Relaxed crystal structures

VRhP (Pnma), relaxed in r2SCAN:
{"group": "Pnma", "cell": {"a": 6.113, "b": 3.723, "c": 6.997}, "sites": [["V", "4c", 0.0283, 0.25, 0.1699], ["Rh", "4c", 0.1456, 0.25, 0.5655], ["P", "4c", 0.257, 0.25, 0.8771]]}

WFeP (Pnma), relaxed in PBEsol:
{"group": "Pnma", "cell": {"a": 5.83, "b": 3.647, "c": 6.663}, "sites": [["W", "4c", 0.0274, 0.25, 0.1716], ["Fe", "4c", 0.141, 0.25, 0.5642], ["P", "4c", 0.2715, 0.25, 0.8778]]}

CrRuP (Pnma), relaxed in r2SCAN:
{"group": "Pnma", "cell": {"a": 6.165, "b": 3.771, "c": 6.89}, "sites": [["Cr", "4c", 0.0265, 0.25, 0.1734], ["Ru", "4c", 0.1484, 0.25, 0.5644], ["P", "4c", 0.2725, 0.25, 0.8775]]}

MoCoGe (Pnma), relaxed in r2SCAN:
{"group": "Pnma", "cell": {"a": 6.054, "b": 3.771, "c": 6.978}, "sites": [["Mo", "4c", 0.0218, 0.25, 0.1849], ["Co", "4c", 0.1439, 0.25, 0.561], ["Ge", "4c", 0.2653, 0.25, 0.8819]]}

WRuP (Pnma), relaxed in r2SCAN:
{"group": "Pnma", "cell": {"a": 5.933, "b": 3.894, "c": 6.977}, "sites": [["W", "4c", 0.0257, 0.25, 0.1701], ["Ru", "4c", 0.1389, 0.25, 0.5717], ["P", "4c", 0.2524, 0.25, 0.883]]}
